Relaxed structures from a DFT study of an O vacancy near the interface of monoclinic HfO2(001) on amorphous SiO2

They can include metastable forms and reference structures, such as a clean host or a free molecule. Learned potentials proposed many of the starting structures, and made any amorphous part.

A periodic cell (Hf50O177Si39), relaxed in HSE06:
266
Lattice="11.4649 0 0 0.1224 11.5557 0 0 0 26.6217" pbc="T T T"
O 0.675 4.103 0.002
O 10.543 1.883 0.088
O 2.915 8.662 0.078
O 7.996 8.836 0.103
O 3.493 11.302 0.099
O 1.252 6.742 0.214
O 6.226 4.142 0.31
O 2.822 2.262 0.537
O 9.712 5.271 0.496
O 0.625 9.311 0.51
O 7.497 0.251 0.637
O 5.51 7.024 0.729
Hf 5.729 11.4 0.698
Hf 3.6 6.799 0.908
Hf 10.039 9.014 0.967
Hf 0.829 2.235 1.212
Hf 7.822 4.485 1.247
Hf 9.171 0.794 1.402
Hf 4.766 3.209 1.383
Hf 0.177 5.586 1.565
Hf 2.439 10.099 1.554
O 3.651 4.925 1.735
Hf 6.865 7.99 1.673
O 1.224 0.314 1.778
O 8.356 2.684 1.82
O 5.895 9.724 1.897
O 10.666 7.35 1.995
O 5.505 1.458 2.375
O 7.786 6.17 2.449
O 10.163 10.69 2.396
O 0.934 3.78 2.524
O 3.316 8.35 2.552
O 10.856 1.746 2.73
O 8.655 8.667 2.716
O 6.341 4.022 2.822
O 1.689 6.266 2.834
O 3.895 10.963 2.781
O 3.576 2.866 3.216
O 10.352 5.112 3.208
O 8.181 0.559 3.281
O 1.282 9.739 3.273
O 5.917 7.574 3.478
Hf 0.242 0.002 3.651
Hf 7.171 2.287 3.684
Hf 2.647 4.624 3.689
Hf 9.527 6.965 3.701
Hf 4.866 9.345 3.744
Hf 3.998 1.062 4.025
Hf 10.88 3.356 4.146
Hf 1.793 7.931 4.126
Hf 8.692 10.302 4.095
Hf 6.341 5.687 4.17
O 1.963 0.796 4.405
O 8.88 3.04 4.508
O 4.345 5.391 4.477
O 6.68 10.025 4.461
O 11.25 7.56 4.564
O 5.885 1.32 5.036
O 10.567 10.559 5.043
O 1.327 3.644 5.087
O 8.239 5.935 5.106
O 3.665 8.255 5.151
O 11.177 1.47 5.333
O 4.402 10.723 5.345
O 6.627 3.781 5.385
O 2.092 6.08 5.415
O 8.977 8.386 5.37
O 3.616 2.055 5.894
O 10.518 4.389 5.945
O 1.383 8.971 5.916
O 8.3 11.305 5.917
O 5.976 6.599 6.041
Hf 1.614 1.743 6.278
Hf 8.503 4.059 6.341
Hf 10.872 8.624 6.34
Hf 6.302 10.966 6.293
Hf 3.95 6.362 6.373
Hf 9.92 0.424 6.707
Hf 5.335 2.759 6.716
Hf 3.122 9.662 6.739
Hf 0.788 5.072 6.782
Hf 7.716 7.356 6.784
O 2.15 11.451 7.039
O 8.987 2.241 7.137
O 4.384 4.541 7.144
O 6.732 9.131 7.107
O 11.325 6.859 7.234
O 10.889 10.283 7.638
O 6.217 1.054 7.656
O 1.662 3.359 7.705
O 8.578 5.662 7.756
O 4.01 7.963 7.76
O 0.114 1.292 7.948
O 4.797 10.523 7.931
O 7.035 3.627 7.992
O 2.46 5.92 8.037
O 9.364 8.196 8.035
O 8.828 0.08 8.51
O 4.288 2.437 8.535
O 2.018 9.307 8.502
O 11.163 4.708 8.609
O 6.672 7.037 8.673
Hf 7.917 1.871 8.901
Hf 5.672 8.808 8.938
Hf 1.093 11.114 8.872
Hf 3.329 4.212 8.969
Hf 10.232 6.511 9.066
Hf 4.702 0.601 9.281
Hf 0.158 2.896 9.37
Hf 7.106 5.209 9.426
Hf 2.487 7.558 9.45
Hf 9.372 9.834 9.359
O 2.707 0.264 9.665
O 7.389 9.534 9.742
O 9.639 2.43 9.877
O 5.1 4.899 9.863
O 0.524 7.108 9.918
O 11.249 10.14 10.195
O 6.582 0.85 10.252
O 2.018 3.187 10.302
O 8.965 5.356 10.367
O 4.423 7.743 10.387
O 7.335 3.293 10.53
O 5.133 10.234 10.513
O 0.468 0.997 10.551
O 2.833 5.605 10.629
O 9.685 7.905 10.739
O 4.312 1.622 11.068
O 2.1 8.836 11.101
O 8.957 10.963 11.132
O 11.246 3.873 11.248
Hf 2.319 1.217 11.527
O 6.718 6.137 11.525
Hf 9.209 3.634 11.584
Hf 4.71 5.93 11.62
Hf 7.049 10.474 11.606
Hf 0.097 8.255 11.707
Hf 6.12 2.211 11.792
Hf 10.743 11.547 11.825
Hf 3.838 9.473 11.893
Hf 1.546 4.597 12.021
O 2.991 11.14 12.343
Hf 8.382 7.055 12.441
O 7.52 8.791 12.407
O 5.001 3.868 12.482
O 1.442 6.868 12.557
O 10.995 9.844 12.695
O 9.617 1.657 12.802
O 7.186 0.683 12.876
O 2.533 2.9 12.851
O 7.602 3.082 13.043
O 3.984 7.715 12.994
O 9.329 4.971 13.077
O 5.422 10.523 13.089
O 0.65 0.641 13.174
O 10.458 7.094 13.21
O 3.274 5.393 13.257
Si 3.988 3.132 13.545
O 4.761 1.62 13.606
Si 8.228 1.713 13.648
O 0.455 4.785 13.639
Si 2.696 6.881 13.575
Si 10.575 5.59 13.932
Si 4.99 0.067 14.236
O 1.558 9.799 14.264
O 7.981 6.943 14.409
Si 0.757 11.245 14.47
O 3.915 3.57 15.052
O 2.272 7.384 15.053
O 10.714 10.96 15.055
O 3.863 11.105 15.076
O 8.16 1.682 15.27
O 6.102 0.24 15.381
O 10.393 5.373 15.526
Si 1.58 8.773 15.53
O 1.423 0.359 15.741
O 8.909 9.048 15.676
Si 8.139 7.612 15.854
O 11.504 8.612 15.963
Si 10.315 9.728 16.042
Si 6.857 1.368 16.236
Si 2.837 11.108 16.305
O 5.959 2.712 16.47
Si 4.571 3.563 16.514
O 6.709 7.795 16.566
O 2.435 9.566 16.662
O 4.743 5.117 16.892
O 8.924 6.764 17.012
Si 10.191 5.78 17.07
O 3.453 2.916 17.471
O 10.258 10.311 17.531
O 3.322 0.283 17.596
O 11.484 6.573 17.621
O 7.185 0.736 17.684
O 4.454 7.68 17.663
Si 5.95 8.296 17.886
O 6.23 9.88 17.914
Si 4.071 6.13 17.968
O 2.482 5.958 18.058
O 9.999 4.562 18.16
Si 3.009 1.67 18.376
O 1.44 1.715 18.725
Si 6.993 11.059 18.717
Si 1.102 6.351 18.783
Si 10.034 10.567 19.092
O 4.711 5.701 19.383
O 6.352 7.752 19.378
O 8.43 10.645 19.358
O 10.684 0.368 19.487
O 1.294 7.692 19.647
O 3.936 1.731 19.68
Si 10.624 4.342 19.668
O 0.551 5.174 19.745
Si 0.332 1.459 19.882
O 5.941 11.419 19.882
O 10.716 9.371 19.952
O 10.963 2.821 20.057
Si 5.837 6.47 20.234
O 7.12 5.526 20.43
Si 0.7 8.902 20.509
O 1.789 10.111 20.454
Si 4.784 0.798 20.68
O 9.607 4.868 20.806
O 1.149 0.983 21.218
O 5.767 1.732 21.538
Si 8.192 5.052 21.531
O 3.774 11.537 21.535
Si 2.176 11.225 21.579
O 5.117 6.772 21.674
O 7.643 3.632 22.141
O 5.063 4.164 22.108
O 0.545 8.466 22.066
Si 6.164 3.014 22.405
O 8.295 6.223 22.666
Si 4.852 5.626 22.819
O 1.726 10.595 23.021
Si 0.755 9.329 23.416
O 6.053 2.482 23.937
O 6.057 5.8 23.901
Si 7.428 6.609 23.992
O 10.798 9.833 23.964
O 1.834 4.78 24.242
O 10.171 0.734 24.34
O 7.143 8.17 24.263
O 11.41 2.987 24.387
Si 3.378 5.184 24.532
O 8.315 10.426 24.504
O 3.564 1.419 24.613
O 1.357 8.404 24.592
O 10.817 5.493 24.739
Si 9.839 10.798 24.809
Si 4.829 2.414 24.96
Si 0.488 4.385 25.014
O 4.135 3.855 25.144
Si 11.159 1.639 25.198
O 8.235 6.026 25.273
Si 7.316 9.417 25.299
O 3.511 6.304 25.635
O 1.166 1.045 25.691
Si 9.771 6.194 25.748
O 5.987 10.194 25.732
Si 2.797 1.069 25.999
O 10.215 7.701 26.008
Si 1.418 8.222 26.19
O 5.259 1.798 26.406
O 10.014 10.785 26.425

A periodic cell (Hf100O355Si78, charge +2), relaxed in HSE06:
533
Lattice="11.5873 11.5557 0 -11.3424 11.5557 0 0 0 26.6217" pbc="T T T"
O 0.678 15.643 0.035
O -0.683 1.674 0.062
O 0.465 4.079 0.147
O 3.028 8.565 0.1
O -3.432 8.82 0.116
O 7.919 8.838 0.065
O 3.486 11.33 0.095
O -8.042 11.372 0.067
O -0.8 13.373 0.114
O 3.003 20.211 0.053
O 1.469 6.659 0.201
O 1.279 18.309 0.174
O 6.324 15.741 0.316
O 3.465 4.654 0.401
O -4.827 15.805 0.377
O -1.633 16.893 0.407
O -1.788 5.314 0.524
O 0.706 9.244 0.511
O 2.951 13.864 0.522
O 0.727 20.883 0.518
O 5.354 7.116 0.583
O 7.616 11.8 0.617
O -5.966 7.07 0.713
Hf 5.711 11.438 0.724
O -3.867 11.818 0.683
Hf -5.757 11.433 0.801
Hf 3.724 18.367 0.927
Hf -1.379 8.998 0.986
Hf -1.344 20.579 0.959
Hf 3.542 6.735 1.201
Hf 0.952 13.78 1.225
Hf 0.839 2.264 1.327
Hf -3.659 4.487 1.254
Hf -2.157 12.301 1.426
Hf 9.299 12.34 1.359
Hf 4.888 14.774 1.389
Hf -3.246 16.036 1.412
Hf -9.024 10.107 1.527
Hf 2.468 10.095 1.546
Hf -6.274 15.056 1.544
Hf 0.169 5.589 1.63
Hf 6.77 7.963 1.601
Hf 0.289 17.158 1.56
Hf -4.581 7.976 1.682
O 1.369 11.849 1.768
O -10.02 11.947 1.773
O 8.521 14.237 1.757
O 3.793 16.495 1.761
O -5.5 9.726 1.932
O 5.878 9.739 1.891
O -2.878 14.168 1.895
O -0.699 7.362 2.043
O -0.727 18.903 1.968
O -1.261 10.647 2.407
O 10.195 10.706 2.353
O 5.631 13.014 2.357
O -5.768 13.145 2.442
O -3.58 17.804 2.377
O 4.439 5.334 2.502
O -3.674 6.163 2.47
O -8.146 8.399 2.535
O 1.05 15.356 2.53
O 0.937 3.814 2.605
O 3.314 8.329 2.595
O -0.604 1.763 2.723
O -2.772 8.633 2.723
O 8.612 8.701 2.678
O -7.473 11.027 2.67
O -0.442 13.275 2.746
O 1.875 6.187 2.783
O 3.899 10.961 2.788
O 6.487 15.559 2.826
O 1.816 17.843 2.801
O -7.905 14.418 2.942
O -4.77 15.542 2.923
O -1.143 16.601 3.076
O -1.104 5.122 3.222
O 8.317 12.115 3.239
O 3.697 14.422 3.214
O 1.427 21.334 3.249
O 1.316 9.728 3.275
O -3.134 12.047 3.3
O 5.863 7.581 3.437
O -5.559 7.566 3.472
Hf -1.932 6.964 3.74
Hf -6.582 9.356 3.737
Hf 0.387 11.542 3.666
Hf -11.093 11.565 3.659
Hf 7.306 13.831 3.688
Hf 2.772 16.188 3.687
Hf -1.895 18.53 3.676
Hf 2.713 4.59 3.82
Hf 4.881 9.366 3.769
Hf -4.099 13.766 3.777
Hf 4.12 12.626 4.038
Hf -7.334 12.671 3.971
Hf -2.753 10.26 4.131
Hf 8.687 10.306 4.076
Hf -0.449 14.909 4.146
Hf -5.196 17.241 4.145
Hf 1.901 19.498 4.12
Hf -0.586 3.365 4.196
Hf -5.12 5.684 4.185
Hf 1.807 7.938 4.18
O 2.1 12.343 4.412
O -9.362 12.367 4.386
O -2.58 3.037 4.508
O -4.772 9.992 4.487
O 6.685 10.029 4.464
O 4.474 16.938 4.48
O -0.118 19.106 4.522
O -0.188 7.522 4.595
O -2.406 14.535 4.562
O 4.347 5.037 4.89
O 10.567 10.572 5.011
O -5.483 12.835 5.043
O 6.019 12.884 5.023
O -3.201 17.487 5.036
O 1.326 3.66 5.135
O -3.216 5.939 5.12
O -7.804 8.26 5.133
O -0.882 10.552 5.058
O 1.457 15.202 5.086
O 3.673 8.254 5.176
O -0.264 1.477 5.329
O -7.082 10.743 5.296
O -0.147 13.031 5.339
O -2.381 19.936 5.34
O 2.108 6.096 5.442
O -2.462 8.378 5.383
O 4.415 10.733 5.362
O -4.674 15.267 5.433
O 6.759 15.343 5.391
O 2.213 17.649 5.389
O -7.731 13.746 5.782
O 1.391 8.984 5.92
O -3.165 11.318 5.919
O 8.306 11.316 5.896
O 3.747 13.613 5.892
O -0.823 16.023 5.878
O 1.491 20.543 5.884
O -0.952 4.403 5.96
O -5.485 6.601 6.04
O 5.92 6.654 6.002
Hf 1.635 1.754 6.289
Hf -5.175 10.978 6.29
Hf 6.313 10.966 6.312
Hf 1.744 13.298 6.292
Hf -2.834 15.622 6.342
Hf -0.483 20.168 6.321
Hf -2.972 4.063 6.367
Hf -0.581 8.625 6.372
Hf 4.071 17.921 6.37
Hf 3.938 6.33 6.497
Hf -8.343 9.663 6.722
Hf -1.418 11.993 6.72
Hf 10.044 11.981 6.711
Hf 5.46 14.32 6.724
Hf -6.018 14.35 6.744
Hf 0.781 5.072 6.832
Hf -3.752 7.357 6.809
Hf 3.137 9.665 6.769
Hf 0.912 16.635 6.773
Hf -3.658 18.9 6.75
O -9.282 11.472 7.031
O 2.164 11.451 7.048
O -4.726 9.134 7.106
O 6.737 9.135 7.113
O 9.118 13.801 7.14
O 4.51 16.1 7.14
O -2.325 13.818 7.159
O -0.002 18.429 7.223
O -0.115 6.87 7.27
O 4.503 4.593 7.365
O -0.573 10.286 7.647
O -0.452 21.835 7.612
O 1.662 3.357 7.724
O -7.453 7.971 7.743
O -5.135 12.634 7.652
O 6.343 12.611 7.654
O 1.783 14.92 7.697
O -2.768 17.238 7.717
O -2.884 5.659 7.777
O 3.999 7.972 7.811
O 0.12 1.288 7.943
O -6.669 10.528 7.904
O 4.805 10.517 7.946
O 0.248 12.846 7.95
O -2.093 8.194 8.039
O -4.29 15.182 8.019
O 7.159 15.178 7.999
O 2.584 17.479 8.021
O -1.985 19.752 8.01
O 2.455 5.897 8.085
O 2.007 9.301 8.512
O -2.513 11.639 8.506
O 8.948 11.631 8.497
O -7.132 13.947 8.5
O 4.409 13.992 8.53
O 2.133 20.858 8.472
O -0.312 4.705 8.626
O 6.639 7.014 8.647
O -0.199 16.259 8.574
O -4.794 7.039 8.674
Hf -5.793 8.813 8.933
Hf -10.372 11.109 8.868
Hf 1.097 11.117 8.886
Hf -3.42 13.431 8.911
Hf 8.043 13.427 8.912
Hf 3.338 4.198 9.047
Hf 5.678 8.802 8.961
Hf 3.45 15.77 8.969
Hf -1.118 18.068 9.047
Hf -1.228 6.52 9.095
Hf 9.371 9.826 9.35
Hf -6.645 12.151 9.284
Hf 4.827 12.16 9.292
Hf 0.157 2.888 9.389
Hf -2.086 9.841 9.364
Hf 0.282 14.458 9.369
Hf -4.259 16.759 9.44
Hf 2.604 19.117 9.442
Hf -4.364 5.212 9.451
Hf 2.492 7.567 9.496
O -4.072 9.541 9.726
O 7.395 9.519 9.749
O -8.637 11.785 9.679
O 2.837 11.814 9.671
O -1.825 2.427 9.886
O -1.692 13.975 9.882
O 5.217 16.449 9.86
O 0.644 18.656 9.909
O 0.533 7.091 9.953
O -6.235 16.39 9.964
O -0.208 10.146 10.202
O -0.096 21.693 10.18
O 2.002 3.173 10.33
O -4.767 12.406 10.251
O 6.709 12.41 10.252
O 2.142 14.746 10.293
O -2.387 16.913 10.341
O -2.501 5.383 10.41
O -7.046 7.743 10.374
O 4.433 7.736 10.414
O 0.464 0.987 10.542
O -6.33 10.232 10.5
O 5.144 10.232 10.53
O -3.995 14.837 10.539
O 7.465 14.853 10.538
O 0.596 12.556 10.55
O 2.952 17.165 10.623
O 2.843 5.6 10.68
O -1.767 7.921 10.73
O -1.655 19.461 10.722
O -7.037 13.205 11.05
O 2.109 8.836 11.123
O -2.499 10.967 11.128
O 8.959 10.962 11.121
O 4.439 13.185 11.066
O 2.223 20.396 11.087
O -0.094 15.448 11.232
O -0.221 3.873 11.265
O -4.759 6.127 11.501
Hf -9.03 12.759 11.529
Hf 2.443 12.773 11.532
O -4.619 17.691 11.527
Hf -2.25 3.628 11.607
Hf -4.406 10.468 11.598
Hf 7.056 10.468 11.618
Hf -2.131 15.179 11.576
Hf 4.82 17.486 11.622
Hf 4.716 5.914 11.681
Hf 0.106 8.254 11.732
Hf 0.227 19.804 11.703
Hf -0.714 11.549 11.829
Hf 10.741 11.54 11.822
Hf -5.223 13.766 11.797
Hf 6.246 13.767 11.799
Hf -7.619 9.468 11.886
Hf 3.857 9.471 11.918
Hf 1.666 16.16 12.024
Hf 1.54 4.594 12.063
O 3.007 11.143 12.345
Hf -3.071 7.035 12.39
O -3.934 8.771 12.367
O 7.525 8.784 12.407
O -8.442 11.139 12.354
Hf -2.942 18.605 12.401
O -6.34 15.41 12.545
O 5.124 15.427 12.484
O 1.451 6.878 12.602
O 1.574 18.429 12.561
O -0.461 9.849 12.705
O -0.345 21.394 12.689
O 2.524 2.883 12.849
O -1.718 13.22 12.797
O 9.744 13.204 12.809
O 2.654 14.459 12.839
O -4.148 12.24 12.873
O 7.314 12.232 12.879
O -7.478 7.712 12.988
O 4.001 7.705 13.012
O -3.738 14.641 13.04
O -2.01 16.529 13.043
O -2.128 4.947 13.106
O -6.009 10.5 13.075
O 5.423 10.516 13.112
O -10.667 12.195 13.146
O 7.726 14.63 13.05
O -1.005 7.079 13.187
O 0.786 12.21 13.167
O -0.868 18.642 13.197
O 3.274 5.388 13.311
O 3.396 16.951 13.262
Si 4.107 14.685 13.54
Si 2.711 6.885 13.609
O -6.583 13.135 13.585
O 4.89 13.176 13.598
Si -3.108 13.275 13.644
Si -7.368 14.634 13.558
O 0.575 16.341 13.644
Si 2.823 18.441 13.585
O 0.45 4.783 13.673
Si 8.354 13.261 13.657
Si -0.78 17.136 13.922
Si -0.896 5.595 13.956
Si -6.324 11.593 14.225
Si 5.113 11.63 14.247
O 1.588 9.831 14.272
O 1.689 21.357 14.268
O -3.466 6.925 14.35
O -3.298 18.47 14.372
Si -10.664 11.266 14.46
Si 0.773 11.271 14.473
O 2.317 7.42 15.083
O -7.554 11.028 15.062
O -0.732 10.975 15.057
O 10.765 11.002 15.062
O 3.868 11.143 15.11
O -7.522 14.993 15.079
O 4.005 15.099 15.051
O 2.4 18.953 15.063
O 8.288 13.24 15.28
O -3.174 13.257 15.267
O -5.229 11.814 15.379
O 6.234 11.803 15.382
Si 1.609 8.807 15.538
O -1.012 16.875 15.51
Si 1.715 20.345 15.545
O -1.059 5.431 15.56
O -2.518 9.036 15.622
O 8.951 9.083 15.562
O -9.845 11.949 15.702
O 1.546 11.959 15.743
Si -3.338 7.627 15.775
Si -3.135 19.201 15.777
O 0.065 8.617 15.94
Si -1.128 9.725 16.022
O 0.179 20.201 16.006
Si -1.013 21.318 16.023
Si 6.975 12.941 16.236
Si -4.481 12.952 16.226
Si -8.58 11.116 16.286
Si 2.829 11.158 16.329
O 6.75 7.845 16.426
O -4.801 7.908 16.38
O -5.383 14.301 16.452
O 6.078 14.288 16.452
Si -6.79 15.124 16.494
Si 4.69 15.141 16.497
O 4.687 5.163 16.726
O -9.018 9.592 16.675
O 2.43 9.614 16.687
O 4.857 16.71 16.818
O -2.645 6.757 16.982
Si -1.137 17.342 17.044
O -2.334 18.418 16.982
Si -1.336 5.83 17.098
O -1.2 10.279 17.523
O 10.165 10.327 17.51
O -7.946 11.891 17.541
O 3.59 14.528 17.495
O 0.265 17.989 17.515
O 4.493 7.714 17.57
O 3.407 11.897 17.629
O -7.845 14.544 17.56
O -0.097 6.683 17.691
O -6.958 7.694 17.697
O -4.149 12.331 17.68
O 7.274 12.311 17.692
Si 4.017 6.179 17.796
Si -5.453 8.324 17.78
Si 6.005 8.289 17.761
O 2.426 6.093 17.896
O -5.224 9.913 17.895
O 6.254 9.861 17.927
Si 4.282 17.685 17.979
O -1.486 4.612 18.201
O -1.416 16.196 18.213
O 2.71 17.485 18.213
Si -8.315 13.237 18.364
Si 3.118 13.294 18.401
O 1.451 1.669 18.676
Si 1.087 6.414 18.738
Si -4.445 11.081 18.694
Si 6.961 11.081 18.722
O 1.549 13.381 18.76
Si 1.257 17.863 18.772
Si -1.409 10.578 19.076
Si 9.981 10.579 19.077
O 4.642 5.671 19.208
O 6.506 7.575 19.161
O -4.835 7.698 19.156
O -3.012 10.668 19.342
O 5.081 17.215 19.298
O 8.39 10.69 19.389
O -0.645 11.952 19.438
O 10.798 11.911 19.465
O 1.323 19.237 19.583
Si -0.765 4.357 19.661
O 0.648 5.157 19.657
O 1.319 7.712 19.655
O -7.429 13.253 19.702
O 4.039 13.343 19.71
Si -0.746 15.927 19.688
Si 0.34 1.438 19.836
O 0.645 16.735 19.766
O -5.479 11.447 19.879
O 5.873 11.419 19.862
Si 0.432 13.056 19.89
O -0.726 20.903 19.924
O -0.456 2.819 20.004
Si 5.882 6.332 19.953
O -0.72 9.41 19.972
Si -5.324 6.448 20.051
O -0.455 14.399 20.085
O -4.298 16.777 20.214
O -4.075 5.475 20.304
O -9.783 10.074 20.369
Si 0.728 8.924 20.52
O 1.816 10.134 20.479
Si 0.724 20.423 20.463
Si -6.615 12.258 20.66
Si 4.897 12.397 20.687
O -1.658 4.878 20.91
O -1.774 16.48 20.875
O -10.186 12.509 21.175
O 1.236 12.557 21.228
O 5.274 6.686 21.45
O -7.733 11.375 21.438
Si -3.271 16.335 21.367
Si -3.126 5.039 21.532
O -5.969 6.858 21.491
Si -9.341 11.148 21.499
O 5.94 13.313 21.499
Si 2.168 11.261 21.601
O 3.763 11.605 21.571
O -5.762 13.169 21.675
O -3.625 14.865 21.954
O 5.377 15.79 22.014
O 0.58 19.975 22.022
O 0.586 8.465 22.075
O 7.891 15.175 22.134
O -6.023 15.675 22.327
Si 6.392 14.581 22.367
Si -5.077 14.332 22.474
Si 5.648 5.642 22.587
Si 5.191 17.297 22.58
O -3.895 17.397 22.625
O -3.152 6.23 22.659
O -9.768 10.512 22.937
O 1.716 10.615 23.043
O 3.697 17.41 23.122
Si 0.793 9.312 23.434
Si 0.812 20.85 23.363
O -5.427 5.891 23.867
O 6.228 14.035 23.895
O -0.615 21.389 23.876
Si -4.028 6.657 23.971
O -0.645 9.748 24.01
O -5.018 13.821 24.013
O 5.616 6.148 24.11
O 7.092 8.256 24.23
Si -4.185 18.242 24.18
O -4.314 8.213 24.279
O -1.134 12.218 24.34
O 10.185 12.293 24.306
O 1.88 16.17 24.341
O -0.012 2.899 24.449
O -0.117 14.541 24.421
O -3.142 10.44 24.543
O 8.241 10.463 24.457
O -7.501 12.657 24.471
O 1.445 8.385 24.599
O 3.705 12.997 24.595
Si 3.372 16.716 24.554
O 1.404 19.969 24.579
O 1.914 4.603 24.744
Si 9.776 10.784 24.748
O -0.557 17.081 24.679
O -0.673 5.439 24.751
Si -1.6 10.742 24.825
O -7.06 15.151 24.802
Si 4.983 13.994 24.9
O 4.322 15.456 24.933
Si -6.324 13.714 24.951
Si 0.492 15.905 25.044
Si -0.228 1.453 25.108
Si 0.37 4.3 25.14
O -10.166 12.148 25.146
O -3.115 17.595 25.131
Si -0.206 13.164 25.215
O -3.229 6.065 25.256
Si -4.149 9.441 25.342
Si 7.256 9.504 25.305
Si -8.627 12.397 25.607
Si 2.998 3.898 25.696
O 5.923 10.259 25.72
O 1.304 12.661 25.679
Si -1.585 17.812 25.675
O 3.557 17.756 25.719
Si -1.706 6.197 25.761
O -5.466 10.233 25.81
O -1.199 19.323 25.938
O -1.162 7.663 26.039
Si 2.939 12.666 25.984
Si 1.528 8.176 26.194
Si 1.494 19.79 26.175
O -8.882 13.942 26.327
O -1.42 10.737 26.443
O 9.961 10.742 26.363
O 5.379 13.407 26.379
O -6.115 13.425 26.525
